Relaxed structures from a DFT study of a Ge dangling bond (backed by two Si and one Ge) near the interface of SiO2 on relaxed Si0.75Ge0.25(001)

They can include metastable forms and reference structures, such as a clean host or a free molecule. Learned potentials proposed many of the starting structures, and made any amorphous part.

A reaction's end (Ge24H5O72Si112, net moment 1 μB), relaxed in r2SCAN:
213
Lattice="10.9898 0 0 0 10.9898 0 0.0872 0.6446 30.3031" pbc="T T T"
H 2.737 8.35 0.04
O 10.659 5.233 0.138
O 10.914 0.373 0.306
O 5.287 9.131 0.432
O 3.51 10.961 0.381
Ge 6.609 1.212 0.541
Ge 1.734 7.324 0.551
Si 4.694 4.711 0.704
Si 6.569 6.273 0.721
Si 0.955 1.539 0.827
Si 9.865 10.197 0.793
Si 9.51 4.368 0.893
Si 5.771 8.238 1.727
Si 2.739 0.41 1.797
Si 5.597 2.913 1.936
Si 2.88 5.703 1.891
Si 0.115 8.503 1.928
Si 8.204 0.215 2.053
Si 10.826 2.969 2.191
Si 8.211 5.672 2.255
Si 4.214 7.108 3.237
Si 1.543 9.834 3.236
Si 4.15 1.617 3.264
Si 1.447 4.34 3.266
Si 9.69 7.156 3.321
Si 6.942 9.674 3.275
Si 9.529 1.555 3.486
Si 6.933 4.165 3.464
Ge 5.505 0.123 4.603
Si 2.862 8.464 4.64
Ge 0.07 0.145 4.669
Si 2.803 2.975 4.658
Ge 0.056 5.704 4.668
Ge 5.509 5.654 4.682
Si 8.34 8.459 4.724
Si 8.277 2.916 4.883
Ge 6.872 1.496 6.133
Ge 1.442 1.59 6.069
Si 4.133 4.303 6.098
Si 9.684 4.327 6.12
Ge 1.463 7.104 6.063
Ge 6.949 7.051 6.078
Si 4.163 9.794 6.075
Si 9.684 9.794 6.116
Si 2.815 0.178 7.448
Si 5.542 8.446 7.437
Si 8.315 0.159 7.482
Si 5.502 2.931 7.468
Si 0.054 2.955 7.461
Si 2.797 5.686 7.459
Si 8.313 5.675 7.48
Si 0.056 8.44 7.477
Si 4.145 1.568 8.824
Si 9.667 1.58 8.806
Si 1.435 4.302 8.808
Si 6.934 4.278 8.804
Si 4.165 7.078 8.791
Si 9.656 7.071 8.824
Si 1.453 9.797 8.819
Si 6.93 9.782 8.807
Si 8.32 2.939 10.179
Si 2.805 2.956 10.173
Ge 11.013 5.648 10.187
Ge 5.525 5.668 10.162
Si 2.826 8.436 10.186
Si 8.285 8.444 10.172
Ge 0.055 11.179 10.191
Ge 5.546 11.169 10.191
Si 9.633 9.796 11.54
Ge 1.461 1.607 11.614
Ge 6.956 1.592 11.611
Si 4.145 4.301 11.563
Si 9.648 4.272 11.6
Ge 1.442 7.037 11.579
Ge 6.917 7.069 11.582
Si 4.178 9.786 11.584
Si 5.542 3.013 12.94
Si 8.287 5.656 12.935
Si 10.976 8.416 12.871
Si 2.863 11.181 12.949
Si 0.052 2.971 13.005
Si 2.791 5.613 12.977
Si 5.513 8.424 12.98
Si 8.339 11.158 12.966
Si 1.379 9.786 14.14
Si 4.259 1.604 14.293
Si 9.675 1.59 14.328
Si 6.869 4.404 14.338
Si 4.089 7.043 14.307
Si 9.66 7.007 14.261
Si 6.982 9.744 14.29
Si 1.45 4.272 14.426
Si 8.282 3.013 15.601
Si 2.651 8.419 15.557
Ge 0.086 11.139 15.649
Si 2.831 2.828 15.749
Si 8.347 8.372 15.656
Ge 5.692 11.184 15.65
Ge 0.082 5.759 15.779
Ge 5.476 5.808 15.79
Ge 3.766 10.143 16.69
Si 2.03 0.814 16.851
Si 10.122 9.34 16.863
Si 7.129 1.586 17.003
Si 0.891 7.705 16.974
Si 4.208 4.234 17.08
Ge 9.657 4.267 17.083
Si 6.867 7.275 17.148
O 8.358 0.96 17.922
O 6.274 8.455 18.146
H 3.945 9.736 18.139
O 3.281 5.08 18.189
O 7.442 6.2 18.223
H 10.705 2.529 18.276
Si 5.485 2.623 18.266
O 9.72 9.76 18.416
O 1.899 0.645 18.521
O 1.124 7.559 18.62
O 4.397 1.46 18.68
H 10.973 2.042 18.778
Si 8.688 5.455 18.926
Si 8.82 10.928 19.085
O 0.864 5.063 19.303
Si 2.961 1.48 19.422
O 2.32 2.941 19.384
Si 2.374 4.52 19.413
O 9.758 6.574 19.436
Si 6.423 9.075 19.639
O 6.083 3.14 19.68
Si 0.369 6.567 19.656
O 7.452 10.312 19.689
O 9.683 0.681 20.249
O 8.078 4.722 20.247
O 4.975 9.597 20.178
Si 6.622 4.209 20.744
O 6.954 7.982 20.732
O 5.532 5.398 20.846
O 3.188 1.046 20.949
O 2.957 4.921 20.856
O 3.784 7.379 20.876
O 0.752 6.878 21.189
Si 4.106 5.888 21.409
Si 4.176 8.858 21.389
Si 10.276 11.298 21.712
O 0.875 0.523 21.932
O 2.852 9.645 21.854
O 10.017 9.717 21.891
O 6.777 3.447 22.15
Si 2.45 11.2 22.114
Si 6.731 8.027 22.344
O 5.259 8.68 22.607
Si 0.425 6.614 22.745
O 9.47 1.126 22.845
O 6.868 6.537 22.932
O 4.044 5.853 23.018
O 10.918 5.12 23.133
O 10.102 7.461 23.116
O 7.836 8.928 23.083
Si 9.444 8.91 23.155
O 2.991 0.593 23.585
O 1.737 6.971 23.633
O 5.001 2.228 23.742
Si 6.353 3.091 23.663
Si 9.066 1.825 24.244
Si 3.094 6.322 24.245
O 7.502 2.164 24.286
O 9.923 3.16 24.421
Si 10.036 4.753 24.448
Si 7.039 5.87 24.398
O 6.193 4.489 24.474
Si 3.941 1.389 24.625
O 8.591 5.472 24.551
O 9.865 9.521 24.555
O 2.783 5.028 25.143
O 3.88 7.406 25.15
O 3.022 2.44 25.43
O 9.345 0.884 25.518
O 6.485 6.947 25.488
O 4.664 11.427 25.731
O 10.835 5.192 25.777
Si 10.047 10.464 25.812
O 0.65 10.646 26.015
Si 3.156 3.858 26.176
Si 5.12 7.518 26.195
O 5.216 9.057 26.691
O 4.607 4.045 26.861
Si 4.49 10.468 27.041
O 9.394 9.783 27.129
O 2.904 10.267 27.293
O 2.156 3.883 27.418
Si 10.576 5.141 27.362
Si 1.421 10.854 27.42
O 4.861 6.59 27.496
O 9.081 5.668 27.708
O 1.335 1.422 27.781
O 10.708 3.62 27.954
Si 5.142 5.069 27.99
O 0.672 6.155 28.029
O 6.713 4.713 28.113
Si 1.169 2.943 28.255
O 5.065 11.092 28.441
O 0.618 10 28.539
Si 10.05 9.514 28.579
Si 7.951 5.444 28.837
O 10.087 7.972 29.012
O 4.44 4.913 29.442
Si 0.325 6.967 29.393
O 7.373 6.823 29.508
H 7.414 2.391 29.616
O 9.233 10.325 29.709
O 1.549 3.018 29.817
O 8.567 4.493 30.014
Si 5.07 11.229 30.08

A reaction's end (Ge24H5O72Si112, net moment 1 μB), relaxed in r2SCAN:
213
Lattice="10.9898 0 0 0 10.9898 0 0.0872 0.6446 30.3031" pbc="T T T"
H 2.729 8.345 0.034
O 10.634 5.249 0.133
O 10.914 0.376 0.3
O 5.284 9.128 0.428
O 3.505 10.957 0.38
Ge 6.603 1.211 0.541
Ge 1.724 7.32 0.542
Si 4.688 4.709 0.702
Si 6.567 6.268 0.719
Si 0.953 1.54 0.832
Si 9.863 10.197 0.778
Si 9.502 4.367 0.894
Si 5.767 8.234 1.722
Si 2.734 0.404 1.798
Si 5.591 2.911 1.936
Si 2.872 5.701 1.886
Si 0.107 8.501 1.92
Si 8.201 0.209 2.046
Si 10.82 2.969 2.191
Si 8.202 5.667 2.257
Si 4.208 7.104 3.233
Si 1.536 9.828 3.233
Si 4.145 1.612 3.265
Si 1.443 4.338 3.266
Si 9.685 7.152 3.318
Si 6.939 9.67 3.271
Si 9.523 1.551 3.482
Si 6.925 4.16 3.467
Ge 5.501 0.118 4.602
Si 2.856 8.459 4.639
Ge 0.064 0.141 4.666
Si 2.798 2.97 4.658
Ge 0.051 5.7 4.668
Ge 5.501 5.65 4.681
Si 8.335 8.455 4.721
Si 8.272 2.909 4.883
Ge 6.867 1.49 6.134
Ge 1.437 1.583 6.068
Si 4.127 4.298 6.099
Si 9.68 4.32 6.122
Ge 6.944 7.046 6.077
Ge 1.458 7.099 6.063
Si 4.158 9.788 6.075
Si 9.679 9.789 6.114
Si 2.81 0.173 7.448
Si 5.537 8.44 7.438
Si 0.051 2.946 7.465
Si 5.497 2.925 7.468
Si 2.791 5.679 7.46
Si 8.307 5.669 7.479
Si 0.05 8.435 7.476
Si 8.311 11.142 7.483
Si 4.14 1.564 8.825
Si 9.663 1.569 8.811
Si 1.433 4.295 8.812
Si 6.928 4.272 8.804
Si 4.16 7.071 8.793
Si 9.651 7.065 8.823
Si 1.446 9.791 8.819
Si 6.926 9.776 8.808
Si 8.315 2.933 10.178
Si 2.805 2.951 10.181
Ge 11.008 5.642 10.187
Ge 5.52 5.66 10.165
Si 2.819 8.43 10.186
Si 8.281 8.438 10.174
Ge 0.05 11.167 10.199
Ge 5.542 11.165 10.19
Ge 1.454 1.603 11.616
Ge 6.952 1.587 11.611
Si 4.149 4.293 11.575
Si 9.643 4.268 11.599
Ge 1.438 7.028 11.581
Ge 6.913 7.064 11.583
Si 4.172 9.782 11.58
Si 9.629 9.78 11.554
Si 8.282 5.652 12.935
Si 10.973 8.394 12.887
Si 2.86 11.177 12.946
Si 0.045 2.967 13.007
Si 5.551 3.006 12.955
Si 2.787 5.608 12.982
Si 5.505 8.42 12.976
Si 8.331 11.153 12.968
Si 1.379 9.781 14.136
Si 4.255 1.597 14.295
Si 9.659 1.592 14.329
Si 4.084 7.044 14.309
Si 9.655 6.981 14.281
Si 6.969 9.741 14.286
Si 1.442 4.271 14.43
Si 6.879 4.404 14.355
Si 8.288 3.018 15.628
Si 2.646 8.418 15.561
Si 8.338 8.373 15.643
Ge 0.079 11.139 15.632
Si 2.827 2.827 15.744
Ge 5.678 11.172 15.656
Ge 0.063 5.724 15.81
Ge 5.471 5.809 15.788
Ge 3.748 10.145 16.704
Si 2.011 0.82 16.842
Si 10.117 9.339 16.843
Si 7.111 1.579 17.002
Si 0.879 7.702 16.965
Si 4.206 4.234 17.076
Si 6.891 7.249 17.141
Ge 9.748 4.136 17.179
H 10.756 3.072 17.631
O 8.358 0.96 17.906
O 7.531 6.12 18.117
O 3.283 5.078 18.19
O 6.312 8.393 18.184
H 3.937 9.741 18.155
Si 5.468 2.621 18.271
O 9.724 9.757 18.397
O 1.839 0.677 18.507
O 1.107 7.606 18.617
O 4.343 1.494 18.688
Si 8.732 5.414 18.933
Si 8.833 10.931 19.064
O 0.87 5.119 19.302
Si 2.897 1.509 19.416
O 2.239 2.964 19.376
Si 2.363 4.539 19.413
O 9.754 6.581 19.444
O 6.082 3.14 19.68
Si 0.366 6.614 19.662
Si 6.454 9.062 19.654
O 7.47 10.311 19.679
O 9.714 0.705 20.204
O 5.001 9.588 20.178
O 8.07 4.736 20.256
Si 6.615 4.213 20.744
O 5.531 5.407 20.837
O 6.989 7.993 20.765
O 3.129 1.071 20.941
O 2.962 4.919 20.856
O 3.785 7.384 20.882
H 10.653 3.245 21.066
O 0.757 6.926 21.192
Si 4.107 5.891 21.41
Si 4.188 8.863 21.388
Si 10.257 11.302 21.684
O 2.867 9.658 21.843
O 9.945 9.725 21.839
O 0.85 0.482 21.962
Si 2.435 11.203 22.115
O 6.762 3.456 22.153
Si 6.736 8.032 22.371
O 5.262 8.686 22.614
Si 0.44 6.653 22.749
O 9.435 1.123 22.811
O 6.856 6.535 22.944
O 4.046 5.848 23.019
O 10.937 5.158 23.133
O 10.12 7.498 23.129
O 7.832 8.92 23.141
Si 9.441 8.938 23.147
O 2.986 0.604 23.58
O 1.757 7 23.632
O 4.99 2.245 23.749
Si 6.348 3.096 23.668
Si 9.059 1.836 24.212
Si 3.103 6.331 24.246
O 7.492 2.156 24.281
O 9.909 3.179 24.344
Si 10.042 4.767 24.432
Si 7.048 5.875 24.41
O 6.21 4.489 24.491
O 8.606 5.499 24.549
O 9.916 9.594 24.509
Si 3.931 1.398 24.627
O 2.775 5.041 25.145
O 3.9 7.407 25.152
O 3.011 2.449 25.431
O 9.373 0.927 25.502
O 6.5 6.949 25.504
O 4.654 11.434 25.731
O 10.837 5.157 25.778
Si 10.075 10.506 25.792
O 0.675 10.686 26.015
Si 3.15 3.868 26.175
Si 5.133 7.523 26.203
O 5.232 9.064 26.69
O 4.604 4.056 26.854
Si 4.496 10.471 27.04
O 9.414 9.807 27.098
O 2.914 10.25 27.298
O 2.158 3.894 27.424
Si 10.575 5.118 27.363
Si 1.44 10.86 27.427
O 4.867 6.598 27.505
O 9.079 5.644 27.706
O 1.381 1.424 27.808
O 10.715 3.6 27.962
Si 5.139 5.072 27.99
O 0.665 6.141 28.027
O 6.707 4.706 28.117
Si 1.185 2.945 28.268
O 5.068 11.099 28.44
O 0.623 10.004 28.531
Si 10.054 9.524 28.554
Si 7.949 5.431 28.838
O 10.084 7.978 28.974
O 4.434 4.911 29.44
Si 0.311 6.968 29.38
O 7.378 6.814 29.508
H 7.405 2.389 29.613
O 9.237 10.329 29.688
O 1.555 3.032 29.831
O 8.562 4.482 30.018
Si 5.066 11.228 30.08

A reaction's end (Ge24H5O72Si112, net moment 1 μB), relaxed in r2SCAN:
213
Lattice="10.9898 0 0 0 10.9898 0 0.0872 0.6446 30.3031" pbc="T T T"
H 2.728 8.338 0.004
O 10.631 5.242 0.105
O 10.915 0.368 0.273
O 5.285 9.121 0.4
O 3.506 10.949 0.355
Ge 6.603 1.204 0.513
Ge 1.722 7.313 0.513
Si 4.686 4.703 0.675
Si 6.565 6.262 0.692
Si 0.955 1.531 0.803
Si 9.863 10.19 0.752
Si 9.5 4.361 0.867
Si 5.768 8.229 1.695
Si 2.735 0.397 1.772
Si 5.59 2.905 1.907
Si 2.872 5.696 1.859
Si 0.108 8.495 1.892
Si 8.202 0.205 2.018
Si 10.822 2.963 2.161
Si 8.202 5.661 2.231
Si 4.146 1.607 3.237
Si 1.443 4.332 3.238
Si 4.208 7.1 3.205
Si 6.94 9.665 3.243
Si 1.536 9.822 3.206
Si 9.686 7.147 3.291
Si 6.925 4.154 3.439
Si 9.524 1.546 3.454
Ge 0.065 0.136 4.638
Ge 5.503 0.114 4.575
Si 2.799 2.966 4.63
Ge 0.052 5.695 4.64
Si 2.857 8.455 4.612
Ge 5.502 5.645 4.653
Si 8.336 8.45 4.694
Si 8.273 2.904 4.855
Ge 1.438 1.579 6.04
Ge 6.945 7.042 6.049
Ge 1.459 7.094 6.036
Si 4.16 9.784 6.047
Ge 6.868 1.485 6.106
Si 4.128 4.294 6.071
Si 9.681 4.316 6.093
Si 9.68 9.785 6.086
Si 2.811 0.169 7.42
Si 0.052 2.943 7.436
Si 5.498 2.921 7.44
Si 2.793 5.675 7.432
Si 0.052 8.431 7.448
Si 5.539 8.436 7.41
Si 8.309 5.665 7.451
Si 8.312 11.138 7.455
Si 4.141 1.559 8.797
Si 9.664 1.566 8.782
Si 1.434 4.291 8.783
Si 6.931 4.268 8.777
Si 4.163 7.067 8.765
Si 9.653 7.061 8.796
Si 1.449 9.787 8.791
Si 6.928 9.772 8.78
Ge 5.523 5.656 10.137
Si 8.284 8.433 10.146
Si 2.805 2.947 10.152
Si 8.317 2.929 10.151
Ge 11.011 5.638 10.159
Si 2.822 8.426 10.158
Ge 0.052 11.165 10.17
Ge 5.543 11.16 10.162
Si 4.149 4.29 11.545
Si 9.631 9.778 11.523
Ge 1.457 1.599 11.589
Ge 6.954 1.582 11.582
Si 9.647 4.262 11.571
Ge 1.441 7.025 11.552
Ge 6.916 7.059 11.557
Si 4.175 9.777 11.553
Si 5.551 3.002 12.923
Si 8.287 5.646 12.908
Si 5.508 8.415 12.95
Si 10.976 8.395 12.855
Si 8.333 11.148 12.939
Si 2.863 11.173 12.919
Si 0.048 2.964 12.981
Si 2.789 5.606 12.954
Si 1.381 9.777 14.11
Si 9.66 6.98 14.249
Si 4.258 1.593 14.266
Si 9.664 1.584 14.299
Si 6.883 4.397 14.323
Si 4.088 7.038 14.282
Si 6.973 9.735 14.261
Si 1.446 4.268 14.403
Si 2.651 8.414 15.533
Si 8.293 3.005 15.6
Si 8.341 8.363 15.619
Ge 0.079 11.133 15.605
Ge 5.682 11.17 15.628
Si 2.831 2.824 15.717
Ge 0.073 5.725 15.787
Ge 5.48 5.802 15.76
Ge 3.751 10.144 16.674
Si 2.011 0.818 16.812
Si 10.117 9.332 16.817
Si 0.884 7.704 16.941
Si 7.115 1.574 16.98
Si 4.215 4.228 17.048
Ge 9.729 4.165 17.133
Si 6.884 7.253 17.119
O 8.36 0.949 17.881
O 7.491 6.146 18.142
O 6.302 8.415 18.143
H 3.935 9.742 18.126
Si 5.471 2.614 18.249
O 3.296 5.081 18.158
O 9.719 9.745 18.371
O 1.84 0.671 18.477
O 1.107 7.612 18.595
O 4.346 1.487 18.669
Si 8.715 5.431 18.915
Si 8.832 10.921 19.041
O 2.242 2.964 19.323
O 0.876 5.122 19.252
Si 2.895 1.507 19.385
Si 2.366 4.54 19.372
O 9.755 6.582 19.422
Si 0.368 6.611 19.632
Si 6.446 9.063 19.623
O 6.09 3.133 19.655
O 7.468 10.307 19.66
O 9.716 0.693 20.179
O 8.072 4.732 20.237
O 4.994 9.587 20.15
H 10.703 3.063 20.749
Si 6.618 4.206 20.721
O 6.977 7.985 20.729
O 2.958 4.911 20.82
O 5.527 5.396 20.814
O 3.111 1.077 20.915
O 3.783 7.376 20.85
O 0.758 6.911 21.165
H 10.794 3.328 21.437
Si 4.101 5.883 21.379
Si 4.182 8.857 21.357
Si 10.251 11.29 21.662
O 2.862 9.655 21.81
O 9.941 9.712 21.81
O 0.842 0.469 21.951
O 6.768 3.449 22.13
Si 2.429 11.198 22.088
Si 6.728 8.023 22.337
O 5.255 8.677 22.584
Si 0.439 6.649 22.724
O 9.418 1.102 22.788
O 6.853 6.528 22.913
O 4.037 5.841 22.988
O 10.942 5.155 23.115
O 10.116 7.49 23.101
O 7.824 8.912 23.106
Si 9.433 8.929 23.118
O 2.988 0.595 23.552
Si 6.348 3.09 23.644
O 1.754 7.003 23.607
O 4.99 2.237 23.721
Si 9.055 1.826 24.185
Si 3.1 6.328 24.218
O 7.49 2.153 24.266
O 9.909 3.17 24.298
Si 10.039 4.757 24.406
Si 7.045 5.869 24.38
O 6.205 4.485 24.463
O 8.602 5.489 24.52
O 9.9 9.585 24.483
Si 3.93 1.392 24.598
O 2.77 5.039 25.119
O 3.901 7.402 25.122
O 3.009 2.446 25.398
O 9.38 0.924 25.477
O 6.501 6.944 25.475
O 4.651 11.43 25.706
O 10.83 5.139 25.755
Si 10.072 10.497 25.765
O 0.673 10.667 25.984
Si 3.145 3.863 26.146
Si 5.134 7.518 26.174
O 5.231 9.059 26.661
O 4.598 4.052 26.827
Si 4.495 10.465 27.013
O 9.41 9.802 27.072
Si 10.57 5.107 27.34
O 2.913 10.242 27.271
O 2.151 3.884 27.393
Si 1.437 10.849 27.396
O 4.867 6.594 27.475
O 9.075 5.636 27.681
O 1.373 1.415 27.771
O 10.71 3.591 27.944
Si 5.135 5.067 27.962
O 0.661 6.133 27.999
O 6.702 4.699 28.091
Si 1.181 2.934 28.239
O 5.066 11.092 28.413
Si 10.052 9.517 28.527
O 0.621 9.996 28.503
Si 7.944 5.424 28.813
O 10.082 7.971 28.945
O 4.429 4.909 29.413
Si 0.309 6.962 29.351
O 7.375 6.807 29.482
H 7.404 2.38 29.584
O 9.236 10.322 29.663
O 1.56 3.017 29.801
O 8.557 4.475 29.993
Si 5.066 11.221 30.053

A reaction's end (Ge24H5O72Si112, net moment 1 μB), relaxed in r2SCAN:
213
Lattice="10.9898 0 0 0 10.9898 0 0.0872 0.6446 30.3031" pbc="T T T"
H 2.735 8.344 0.005
O 10.654 5.229 0.107
O 10.915 0.377 0.273
O 3.508 10.961 0.35
O 5.283 9.13 0.408
Ge 6.606 1.212 0.513
Ge 1.731 7.32 0.517
Si 4.69 4.707 0.678
Si 6.565 6.27 0.691
Si 0.953 1.542 0.802
Si 9.865 10.198 0.754
Si 9.506 4.366 0.865
Si 5.769 8.235 1.699
Si 2.737 0.41 1.768
Si 5.597 2.912 1.91
Si 2.876 5.702 1.862
Si 0.113 8.503 1.892
Si 8.204 0.211 2.019
Si 10.822 2.969 2.165
Si 8.208 5.672 2.225
Si 4.148 1.616 3.236
Si 1.444 4.34 3.238
Si 4.211 7.106 3.208
Si 6.941 9.673 3.245
Si 1.54 9.833 3.204
Si 9.689 7.157 3.289
Si 6.932 4.165 3.437
Si 9.525 1.552 3.456
Ge 0.068 0.144 4.638
Ge 5.504 0.123 4.574
Si 2.801 2.975 4.63
Ge 0.054 5.705 4.639
Si 2.86 8.465 4.61
Ge 5.507 5.654 4.653
Si 8.339 8.46 4.694
Si 8.277 2.914 4.854
Ge 1.439 1.589 6.038
Ge 1.46 7.105 6.034
Ge 6.947 7.052 6.048
Si 4.161 9.794 6.046
Ge 6.87 1.498 6.104
Si 4.13 4.304 6.069
Si 9.684 4.325 6.091
Si 9.682 9.795 6.086
Si 2.813 0.179 7.418
Si 5.501 2.934 7.439
Si 0.055 2.953 7.435
Si 2.795 5.687 7.43
Si 8.311 5.675 7.447
Si 0.054 8.442 7.447
Si 5.54 8.446 7.408
Si 8.314 0.16 7.453
Si 4.145 1.57 8.792
Si 9.664 1.579 8.78
Si 1.437 4.301 8.78
Si 6.931 4.285 8.776
Si 4.162 7.08 8.764
Si 9.653 7.07 8.79
Si 1.45 9.799 8.79
Si 6.928 9.784 8.777
Si 8.314 2.943 10.147
Si 2.815 2.961 10.145
Ge 5.524 5.676 10.138
Si 8.283 8.442 10.139
Ge 11.011 5.649 10.153
Si 2.822 8.439 10.159
Ge 0.052 11.178 10.167
Ge 5.541 11.169 10.16
Si 4.155 4.305 11.542
Ge 1.44 7.035 11.548
Si 9.631 9.783 11.512
Ge 1.467 1.61 11.577
Ge 6.947 1.597 11.576
Si 9.642 4.28 11.564
Ge 6.911 7.088 11.563
Si 4.175 9.788 11.557
Si 5.548 3.013 12.926
Si 2.796 5.622 12.947
Si 8.28 5.667 12.902
Si 10.974 8.403 12.851
Si 2.862 11.183 12.919
Si 8.326 11.152 12.916
Si 0.06 2.983 12.955
Si 5.505 8.443 12.975
Si 1.385 9.777 14.107
Si 9.68 1.578 14.24
Si 9.648 7.003 14.246
Si 4.246 1.61 14.271
Si 6.88 4.413 14.318
Si 4.085 7.046 14.298
Si 6.97 9.785 14.284
Si 1.446 4.29 14.387
Si 8.352 3.03 15.518
Si 2.649 8.427 15.552
Si 8.326 8.389 15.619
Ge 0.066 11.135 15.577
Si 2.8 2.828 15.711
Ge 5.678 11.239 15.675
Ge 0.077 5.759 15.755
Ge 5.47 5.796 15.778
Ge 3.739 10.171 16.69
Si 1.972 0.822 16.807
Si 10.104 9.357 16.814
Si 0.863 7.72 16.949
Si 4.198 4.197 17.05
Si 7.194 1.779 17.084
Ge 9.786 4.152 17.09
Si 6.882 7.259 17.118
H 10.803 3.096 17.542
H 7.231 3.255 17.772
O 8.393 1.039 17.938
O 7.538 6.132 18.075
H 3.908 9.749 18.139
O 3.28 5.021 18.18
O 6.305 8.394 18.171
Si 5.373 2.562 18.308
O 9.715 9.792 18.363
O 1.737 0.671 18.466
O 4.226 1.435 18.639
O 1.035 7.591 18.605
Si 8.701 5.346 18.865
Si 8.838 10.959 19.06
O 0.859 5.098 19.273
Si 2.801 1.468 19.399
O 2.178 2.937 19.398
Si 2.344 4.509 19.403
O 9.708 6.486 19.471
Si 0.323 6.575 19.647
Si 6.453 9.072 19.638
O 7.462 10.329 19.64
O 5.849 3.022 19.795
O 7.989 4.579 20.113
O 9.719 0.699 20.219
O 4.999 9.59 20.17
Si 6.553 4.137 20.717
O 2.951 4.905 20.837
O 5.53 5.386 20.816
O 3.793 7.367 20.832
O 6.999 8.011 20.752
O 3.058 1.014 20.913
O 0.731 6.897 21.172
Si 4.102 5.878 21.376
Si 4.182 8.842 21.364
Si 10.231 11.272 21.701
O 2.852 9.614 21.835
O 9.897 9.699 21.831
O 0.821 11.418 22.008
Si 2.409 11.154 22.115
O 6.785 3.449 22.151
Si 6.727 8.017 22.356
O 5.247 8.658 22.595
Si 0.413 6.618 22.728
O 9.41 1.111 22.815
O 6.855 6.514 22.912
O 4.037 5.854 22.986
O 10.903 5.122 23.102
O 10.094 7.465 23.113
Si 9.418 8.906 23.145
O 7.808 8.896 23.159
O 2.993 0.568 23.564
O 1.729 6.962 23.613
O 4.989 2.217 23.716
Si 6.34 3.085 23.656
Si 9.045 1.819 24.222
Si 3.09 6.313 24.217
O 7.484 2.165 24.298
O 9.918 3.148 24.369
Si 10.025 4.741 24.416
Si 7.026 5.855 24.382
O 6.169 4.481 24.466
O 8.578 5.452 24.532
O 9.919 9.562 24.496
Si 3.936 1.373 24.602
O 2.787 5.012 25.108
O 3.875 7.394 25.128
O 3.016 2.423 25.409
O 9.345 0.889 25.499
O 6.479 6.936 25.47
O 10.827 5.171 25.747
O 4.666 11.415 25.707
Si 10.066 10.476 25.78
O 0.664 10.673 25.997
Si 3.152 3.845 26.147
Si 5.114 7.507 26.174
O 5.214 9.045 26.671
O 4.6 4.029 26.84
Si 4.494 10.46 27.018
O 9.412 9.769 27.083
Si 10.57 5.128 27.333
O 2.909 10.26 27.277
O 2.147 3.883 27.386
Si 1.43 10.857 27.406
O 4.85 6.577 27.473
O 9.075 5.657 27.679
O 1.353 1.42 27.784
O 10.705 3.61 27.932
Si 5.135 5.057 27.965
O 0.664 6.149 27.995
O 6.707 4.705 28.088
Si 1.17 2.945 28.237
O 5.072 11.088 28.415
Si 10.053 9.509 28.542
O 0.622 9.992 28.512
Si 7.945 5.436 28.809
O 10.083 7.968 28.98
O 4.435 4.901 29.419
Si 0.32 6.961 29.36
O 7.369 6.817 29.478
H 7.409 2.391 29.586
O 9.236 10.328 29.666
O 1.548 3.034 29.799
O 8.562 4.489 29.989
Si 5.069 11.228 30.054
